Relaxed structures from a DFT study of interstitial H near the interface of Si3N4 on the polar faces of Al0.25Ga0.75N

They can include metastable forms and reference structures, such as a clean host or a free molecule. Learned potentials proposed many of the starting structures, and made any amorphous part.

A periodic cell (Al40Ga110H43N292Si100, charge +1), relaxed in HSE06:
585
Lattice="11.0371 11.4701 0 -11.9201 11.4701 0 -0.3003 -0.2072 23.7841" pbc="T T T"
H -4.187 10.332 0.017
H 7.277 10.33 0.031
N 0.038 6.629 0.529
N -1.719 12.669 0.474
N 9.754 12.667 0.478
N -0.397 18.098 0.532
N -2.307 4.406 0.673
N -2.744 15.874 0.679
N 0.748 3.521 0.836
N -0.912 9.683 0.828
N -7.171 11.076 0.772
N 4.303 11.075 0.778
N 6.548 13.449 0.809
N -4.928 13.453 0.804
N -8.09 14.184 0.832
N 3.392 14.183 0.826
N 0.313 14.989 0.833
N -5.831 16.496 0.762
N 5.649 16.495 0.755
N 1.682 20.372 0.843
N -1.359 21.151 0.828
N -3.172 7.375 0.914
N -6.233 8.044 0.909
N 5.244 8.043 0.92
N 2.124 8.902 0.852
N -3.615 18.841 0.923
N 3.099 5.807 0.965
N -4.006 10.425 1.004
N 7.467 10.421 1.017
N -10.285 11.887 0.96
N 1.197 11.888 0.969
N 2.66 17.277 0.967
Ga -3.175 13.968 1.241
Ga 8.301 13.968 1.241
Ga -1.337 7.859 1.327
Al -2.225 10.972 1.315
Al 9.249 10.969 1.321
Ga -1.779 19.326 1.33
Al 0.404 1.679 1.356
Ga -0.529 4.873 1.388
Ga -3.645 5.575 1.433
Ga 1.786 7.051 1.37
Al 0.84 10.191 1.428
Ga -5.382 11.747 1.421
Ga 6.092 11.745 1.431
Ga -8.557 12.364 1.433
Ga 2.924 12.366 1.438
Al -0.036 13.15 1.358
Ga -6.235 14.663 1.396
Ga 5.244 14.664 1.393
Ga -0.965 16.341 1.39
Ga -4.086 17.041 1.439
Al 4.326 17.74 1.445
Ga 1.348 18.523 1.371
Al 0.396 21.661 1.421
Ga 2.576 4.095 1.454
Al 4.764 6.268 1.452
Ga -4.489 8.635 1.536
Ga 6.988 8.63 1.548
Ga -7.577 9.33 1.491
Ga 3.901 9.329 1.503
Ga 2.14 15.563 1.452
N -2.249 10.944 3.234
N 9.226 10.941 3.239
N 0.356 1.762 3.272
N -2.687 2.521 3.251
N -0.515 4.853 3.303
N -1.373 7.848 3.289
N 0.864 10.083 3.338
N -0.082 13.233 3.278
N -3.126 13.992 3.253
N -0.954 16.322 3.305
N -1.817 19.315 3.292
N 0.419 21.551 3.328
N 2.574 4.06 3.403
N -3.651 5.554 3.36
N -6.649 6.338 3.369
N 4.827 6.335 3.377
N 1.733 7.119 3.371
N -4.527 8.622 3.445
N -7.58 9.329 3.416
N 3.899 9.327 3.43
N -5.392 11.683 3.37
N 6.083 11.68 3.382
N -8.426 12.432 3.38
N 3.054 12.432 3.391
N -6.259 14.799 3.357
N 5.219 14.799 3.356
N 2.136 15.528 3.404
N -4.093 17.022 3.366
N 1.291 18.59 3.368
N 6.949 8.617 3.458
Ga -1.381 1.249 3.937
Ga -2.275 4.293 3.943
Al 3.042 5.835 3.915
Ga -0.933 9.653 3.926
Ga -10.233 11.923 3.909
Ga 1.247 11.925 3.916
Ga -1.823 12.719 3.938
Ga -4.921 13.492 3.921
Ga 6.558 13.492 3.92
Ga -2.716 15.763 3.947
Al 2.602 17.308 3.906
Ga -1.372 21.121 3.926
Ga 0.802 3.527 3.959
Ga -0.033 6.613 3.987
Ga -3.146 7.35 3.966
Al -6.26 8.089 4.004
Al 5.217 8.082 4.017
Al 2.14 8.857 3.998
Ga -4.023 10.443 3.962
Ga 7.454 10.438 3.969
Ga 4.343 11.149 4.04
Ga -7.133 11.152 4.028
Ga -8.017 14.232 3.983
Ga 3.464 14.233 3.989
Ga 0.362 15 3.96
Al -5.83 16.532 3.974
Al 5.649 16.535 3.967
Ga -0.473 18.084 3.988
Ga -3.587 18.815 3.976
Al 1.699 20.331 3.99
N 3.001 5.853 5.849
N 2.558 17.326 5.838
N -1.382 1.238 5.891
N 0.775 3.554 5.916
N -2.225 4.308 5.896
N -5.369 5.058 5.855
N -0.029 6.568 5.941
N -3.139 7.375 5.904
N -6.283 8.148 5.883
N 5.194 8.137 5.9
N -9.312 8.864 5.891
N 2.167 8.859 5.904
N -0.941 9.663 5.88
N -4.051 10.47 5.916
N 7.423 10.462 5.925
N -10.226 11.942 5.885
N 1.257 11.943 5.904
N -1.822 12.709 5.894
N -4.929 13.443 5.897
N 6.547 13.441 5.898
N -8.024 14.233 5.927
N 3.457 14.232 5.941
N 0.335 15.028 5.919
N -2.665 15.782 5.902
N -5.81 16.525 5.864
N -0.472 18.039 5.941
N -3.583 18.839 5.917
N -1.382 21.127 5.879
N -7.107 11.145 5.979
N 4.367 11.14 6.003
Ga 0.386 1.748 6.548
Ga -2.716 2.508 6.509
Ga 2.569 4.061 6.516
Al -0.495 4.81 6.518
Ga -3.597 5.573 6.482
Ga -6.705 6.342 6.496
Ga 4.774 6.326 6.516
Al 1.723 7.1 6.49
Ga -1.362 7.884 6.525
Ga 6.979 8.65 6.503
Ga -4.499 8.66 6.491
Al -7.583 9.382 6.51
Al 3.896 9.368 6.521
Ga -10.644 10.158 6.537
Ga 0.831 10.151 6.538
Ga -2.265 10.928 6.538
Ga 9.218 10.926 6.531
Al -5.37 11.698 6.521
Al 6.113 11.698 6.52
Ga -0.06 13.224 6.546
Ga -3.158 13.982 6.508
Ga -6.251 14.738 6.528
Ga 5.237 14.746 6.524
Ga 2.128 15.541 6.509
Al -0.936 16.285 6.52
Ga -4.044 17.038 6.498
Al 1.282 18.579 6.481
Ga -1.805 19.353 6.53
Ga -8.467 12.447 6.553
Ga 3.014 12.45 6.564
N -0.487 4.801 8.415
N -3.638 5.577 8.417
N 1.729 7.107 8.385
N -4.527 8.65 8.436
N 3.927 9.334 8.423
N -7.558 9.357 8.4
N -5.378 11.707 8.427
N 6.103 11.704 8.431
N -0.924 16.276 8.422
N -4.089 17.039 8.441
N 1.284 18.588 8.373
N 0.415 1.714 8.52
N -2.728 2.51 8.457
N 2.61 4.023 8.48
N 4.828 6.328 8.485
N -6.657 6.352 8.453
N -1.365 7.927 8.468
N 6.948 8.634 8.457
N -10.632 10.205 8.51
N 0.848 10.196 8.518
N -2.26 10.932 8.494
N 9.22 10.925 8.482
N -8.498 12.491 8.515
N -0.029 13.192 8.524
N -3.161 13.991 8.454
N -6.288 14.77 8.49
N 5.203 14.784 8.491
N 2.172 15.502 8.476
N -1.814 19.391 8.478
N 2.988 12.492 8.571
Ga -2.28 4.32 9.018
Al -5.366 5.085 9.018
Ga -0.041 6.611 9.021
Ga -3.16 7.384 8.998
Al -6.255 8.127 9.01
Al 5.228 8.095 9.032
Ga 4.341 11.128 9.025
Ga -7.166 11.16 9.05
Ga -2.716 15.795 9.028
Al -5.81 16.513 9.05
Ga -0.473 18.09 9.023
Ga -3.598 18.84 9.017
Ga -1.389 1.245 9.1
Ga 0.842 3.525 9.125
Ga 3.02 5.823 9.091
Ga -9.32 8.881 9.101
Ga 2.154 8.863 9.114
Ga -4.049 10.431 9.075
Ga 7.442 10.424 9.057
Al 1.245 11.931 9.125
Ga -1.838 12.724 9.107
Ga -4.939 13.486 9.086
Ga 6.538 13.484 9.102
Al -8.024 14.244 9.096
Al 3.473 14.284 9.075
Ga 0.406 15.007 9.126
Ga 2.583 17.315 9.074
Ga -0.921 9.703 9.189
Al -10.202 11.938 9.154
Ga -1.353 21.177 9.181
N -2.293 4.315 10.944
N -5.351 5.096 10.892
N -0.02 6.649 10.947
N -3.125 7.418 10.907
N 5.225 8.102 10.942
N -6.266 8.153 10.896
N -5.785 16.485 10.949
N -3.572 18.868 10.947
N -1.416 1.294 11.042
N 2.969 5.857 11.044
N -4.039 10.443 11.038
N 7.443 10.425 11.013
N -7.208 11.092 10.988
N 4.279 11.06 11.009
N -8.019 14.259 10.998
N 3.488 14.279 11.018
N -2.717 15.808 10.958
N 2.525 17.336 11.017
N -0.451 18.13 10.952
N 0.817 3.504 11.123
N -9.294 8.834 11.071
N 2.19 8.817 11.088
N -10.233 11.936 11.073
N 1.241 11.933 11.082
N -1.848 12.791 11.053
N -4.877 13.475 11.059
N 6.57 13.456 11.094
N 0.391 14.986 11.13
N -0.91 9.775 11.218
N -1.357 21.232 11.199
Ga 3.042 12.464 11.326
Ga -0.517 4.867 11.521
Ga -3.601 5.657 11.534
Ga -6.702 6.356 11.529
Ga -4.488 8.629 11.549
Ga 6.998 8.622 11.503
Ga -0.942 16.357 11.531
Al 0.349 1.712 11.638
Al -2.693 2.576 11.584
Ga 4.784 6.272 11.557
Ga -1.377 7.914 11.604
Al -7.552 9.325 11.591
Al 3.931 9.269 11.636
Ga 6.048 11.635 11.623
Ga -5.45 11.664 11.587
Al -0.094 13.208 11.646
Al -3.135 14.073 11.581
Ga -6.254 14.708 11.627
Ga 5.274 14.813 11.621
Ga -4.054 17.101 11.578
Ga -1.799 19.388 11.61
Al 1.662 7.075 11.68
Ga -8.451 12.46 11.693
Al 1.241 18.571 11.671
Ga 2.596 4.066 11.783
Ga 9.147 11.027 11.752
Ga -2.346 11.05 11.758
Ga 2.16 15.577 11.796
Ga -10.535 10.14 11.865
Ga 0.945 10.108 11.884
H 0.238 1.468 13.208
H -0.185 12.972 13.219
H -8.231 12.598 13.277
N -2.544 2.876 13.382
N -0.715 5.172 13.443
N -6.626 6.346 13.434
N -4.49 8.323 13.438
N 5.715 11.02 13.402
N -5.816 11.52 13.42
N -2.996 14.459 13.387
N -3.428 5.752 13.467
N 5.062 6.101 13.457
N 1.36 7.139 13.55
N -1.509 7.79 13.489
N 7.034 8.492 13.539
N 5.392 15.325 13.533
N -1.12 16.694 13.458
N -3.843 17.314 13.506
N 0.974 18.65 13.543
N -1.889 19.319 13.515
H -4.868 4.542 13.559
N 4.037 8.636 13.582
N -7.435 8.862 13.559
H 4.215 13.011 13.571
N 2.93 4.301 13.664
N -6.363 14.617 13.733
N 2.529 15.783 13.661
N 1.596 9.819 13.818
N -9.95 9.852 13.813
N 8.479 11.277 13.787
N -2.898 11.504 13.803
Si -2.362 4.51 13.907
H -0.062 4.499 13.873
H -7.284 9.811 13.93
H -0.465 16.017 13.885
Si -2.773 16.079 13.938
Si -3.109 7.406 14.001
Si -6.026 7.787 14.032
H 4.22 9.572 13.968
H -5.393 14.867 13.951
Si -0.249 6.806 14.114
Si 5.453 7.6 14.096
H 5.737 14.549 14.126
Si -0.619 18.324 14.129
Si -3.452 18.91 14.052
Si 7.012 10.277 14.167
Si -7.386 16.116 14.226
Si 4.078 16.346 14.189
H 0.402 2.611 14.287
Si 2.356 8.305 14.334
H 9.283 10.919 14.349
H 0.03 14.114 14.299
Si 1.946 19.866 14.309
H -2.159 11.012 14.353
Si -4.52 11.215 14.49
Si 5.18 12.276 14.475
Si -6.319 12.831 14.461
Si 8.165 13.086 14.54
Si -3.082 13.225 14.569
N 0.498 3.344 14.999
N 6.557 13.077 15.006
N 0.143 14.858 14.995
Si 2.125 3.877 15.117
Si -10.63 10.606 15.115
Si 0.918 10.587 15.12
Si 1.779 15.344 15.128
N -4.659 12.881 15.154
N -10.463 12.275 15.388
N 1.111 12.257 15.376
N -0.786 10.639 15.526
N -1.291 22.086 15.543
N -2.326 4.314 15.576
N -2.694 15.802 15.596
N -1.515 1.776 15.723
N -5.807 7.702 15.739
N -3.033 7.848 15.708
N -1.798 13.311 15.745
N -8.588 14.193 15.69
N 2.98 14.15 15.667
N 5.699 7.583 15.787
N 6.617 10.069 15.813
N -4.89 10.199 15.786
N 4.173 11.687 15.815
N -7.28 11.944 15.758
N -3.437 19.3 15.751
N -0.416 6.761 15.86
N 4.238 16.326 15.924
N -0.806 18.253 15.877
Si -0.953 3.398 15.993
N 2.811 8.012 16.012
N -8.68 8.064 15.998
Si -1.278 14.928 16.012
N -7.257 16.29 15.952
Si -0.199 0.789 16.118
Si -0.523 12.268 16.127
Si -8.945 12.636 16.135
H -2.443 5.122 16.168
Si 2.618 12.598 16.156
H -2.851 16.57 16.235
N 1.899 5.216 16.251
Si -4.449 8.606 16.292
N 1.517 16.696 16.262
Si 7.044 8.496 16.391
Si -1.689 7.572 16.743
Si -7.119 7.941 16.747
N -10.215 10.028 16.75
Si 4.363 7.855 16.778
N 1.301 9.995 16.753
Si 5.288 10.743 16.82
Si -6.222 10.875 16.775
H 5.904 13.428 16.813
Si -7.423 14.789 16.835
Si 4.122 14.794 16.786
Si -2.08 19.036 16.782
H -5.521 13.531 16.936
Si 0.438 5.7 17
Si 0.066 17.2 17.014
Si 3.386 5.354 17.065
Si -0.356 10.185 17.149
Si 3.009 16.851 17.067
Si -0.825 21.669 17.165
N -0.474 4.162 17.439
Si -8.982 9.174 17.444
N -7.25 9.588 17.38
Si 2.516 9.12 17.465
N 4.272 9.462 17.454
N 5.231 13.749 17.524
N -0.844 15.672 17.464
N -6.261 13.821 17.579
H -4.685 6.055 17.689
H -5.102 17.509 17.72
N -1.181 8.904 17.78
N -0.578 11.774 17.85
N -9.348 12.795 17.789
N 2.159 12.808 17.786
N -1.611 20.371 17.814
N -0.194 0.311 17.856
N -2.093 6.423 17.936
N 3.612 18.175 17.948
N 4.02 6.647 17.968
N -4.403 8.776 18.004
N 6.408 11.522 18.031
N -5.089 11.594 18.033
N 3.092 15.444 18.032
N -2.51 17.882 17.959
N 3.458 3.968 18.055
N 7.1 8.703 18.073
H -9.934 12.069 18.17
H 1.579 12.086 18.185
N 0.586 6.71 18.428
N 0.165 18.199 18.445
H -3.183 13.6 18.539
H 8.283 13.584 18.509
Si -3.564 5.986 18.642
Si -4.118 10.366 18.73
Si -3.98 17.448 18.674
Si 7.374 10.317 18.767
Si -9.268 14.165 18.802
Si 2.251 14.188 18.782
Si -1.447 3.864 18.896
Si -1.853 15.344 18.902
N -1.869 2.185 19.002
Si -6.036 12.743 19.013
Si 5.465 12.723 18.976
N -2.264 13.666 18.964
N -3.14 4.422 19.184
Si -0.927 6.491 19.221
N -9.376 8.841 19.182
N 2.091 8.813 19.192
N -3.563 15.879 19.204
Si -1.342 17.964 19.246
N -2.503 10.667 19.342
Si -1.551 12.144 19.269
Si 9.898 12.14 19.291
N 8.973 10.642 19.385
Si -1.377 9.285 19.48
Si -1.807 20.749 19.514
Si -4.979 8.126 19.566
Si 6.492 8.08 19.63
Si 4.253 6.245 19.688
Si 3.837 17.746 19.671
N 1.285 3.004 19.829
Si 1.583 7.233 19.782
N -6.949 11.393 19.815
N 4.539 11.387 19.805
N 0.871 14.491 19.809
Si 1.168 18.725 19.784
N -0.565 4.95 19.917
N -0.983 16.426 19.935
N -8.109 13.746 19.975
N 3.365 13.751 19.985
N -6.506 16.355 20.027
N 4.979 16.367 20.023
N 2.541 5.828 20.128
N -3.988 6.857 20.093
N -6.585 7.924 20.119
N 4.881 7.885 20.147
N 2.128 17.318 20.116
N -4.418 18.291 20.139
N -1.589 7.761 20.161
N 6.628 9.72 20.198
N -4.84 9.753 20.17
N -5.528 13.939 20.226
N 5.948 13.942 20.189
N -2.023 19.223 20.184
Si -4.38 4.039 20.281
Si -4.818 15.507 20.298
N -0.035 9.879 20.434
Si 1.711 10.044 20.425
Si -9.761 10.051 20.431
N -9.79 11.776 20.366
N 1.698 11.771 20.356
Si 1.106 4.633 20.463
Si 0.694 16.112 20.464
N -0.467 21.343 20.462
Si 3.332 12.186 20.649
Si -7.032 14.819 20.613
Si 4.451 14.824 20.6
Si -6.696 9.735 20.654
Si 4.775 9.724 20.662
Si -8.157 12.188 20.659
Si 1.117 1.582 20.914
H -0.391 10.694 20.947
Si 0.694 13.06 20.895
N -0.501 0.917 21.007
N -0.927 12.4 20.99
H -0.825 22.158 20.974
Si -2.793 7.364 21.313
H 0.139 8.204 21.339
Si -3.221 18.821 21.341
N 0.684 7.344 21.392
N 0.262 18.815 21.396
H -0.278 19.679 21.354
N -8.338 9.88 21.523
N 3.135 9.875 21.521
Si -4.216 10.082 21.768
Si 7.256 10.069 21.791
N -4.135 4.302 22.022
N -3.54 11.736 22.019
N 7.925 11.725 22.034
N -4.574 15.776 22.036
N 0.756 4.813 22.177
N -1.942 6.017 22.207
N -3.281 8.731 22.172
N 8.198 8.72 22.192
N 0.341 16.285 22.18
N -2.367 17.48 22.22
N -5.946 10.143 22.256
N 5.522 10.129 22.269
H -4.346 12.289 22.327
H 7.117 12.276 22.34
N -7.86 12.402 22.334
N 3.625 12.397 22.329
N -7.417 15.101 22.268
N 4.071 15.099 22.259
Si -1.676 1.241 22.384
N 1.659 2.285 22.399
N -1.379 3.019 22.385
H -6.014 6.129 22.383
H 5.463 6.126 22.386
Si -2.104 12.716 22.372
N 1.226 13.755 22.388
N -1.81 14.494 22.383
Si -0.178 6.226 22.489
Si -0.6 17.694 22.493
Si -2.527 4.392 22.681
Si -2.962 15.86 22.69
Si -7.426 10.822 22.807
Si 4.046 10.818 22.81
Si -6.16 16.208 22.79
Si 5.321 16.209 22.781
Si 0.359 3.337 22.896
Si -8.506 13.874 22.896
Si 2.981 13.872 22.887
Si -0.07 14.807 22.892
H 1.894 8.687 23.616
H -1.253 9.461 23.59
H 1.451 20.155 23.607
H -1.708 20.928 23.59
H -3.523 7.334 23.689
H -6.504 7.891 23.674
H 4.973 7.892 23.685
H -3.972 18.807 23.699
